Relaxed structures from a DFT study of the gas-phase reaction WF6 + cyclo[NHSiH2NHSiH2] → W(NHSiH2NHSiH2F)F5; second reactant: a molecular model of a silazane ring of two Si, surface modeled: silicon nitride

They can include metastable forms and fragments. Learned potentials proposed many of the starting structures.

A free molecule (6 F, 6 H, 2 N, 2 Si and 1 W atoms, singlet), relaxed in ωB97X-D3(BJ):
17
pbc="F F F"
W -1.39 0.875 1.292
F -1.569 -0.177 2.795
F -3.227 0.936 1.066
F -1.621 2.409 2.342
F 0.425 1.165 1.584
F -1.208 1.744 -0.328
N -1.123 -0.773 0.354
H -1.242 -1.648 0.853
Si -0.441 -0.948 -1.273
H -1.444 -0.501 -2.261
H -0.144 -2.395 -1.382
N 0.981 -0.011 -1.439
H 0.893 0.857 -1.948
Si 2.433 -0.288 -0.57
H 3.008 0.98 -0.08
H 2.12 -1.266 0.496
F 3.551 -0.96 -1.504
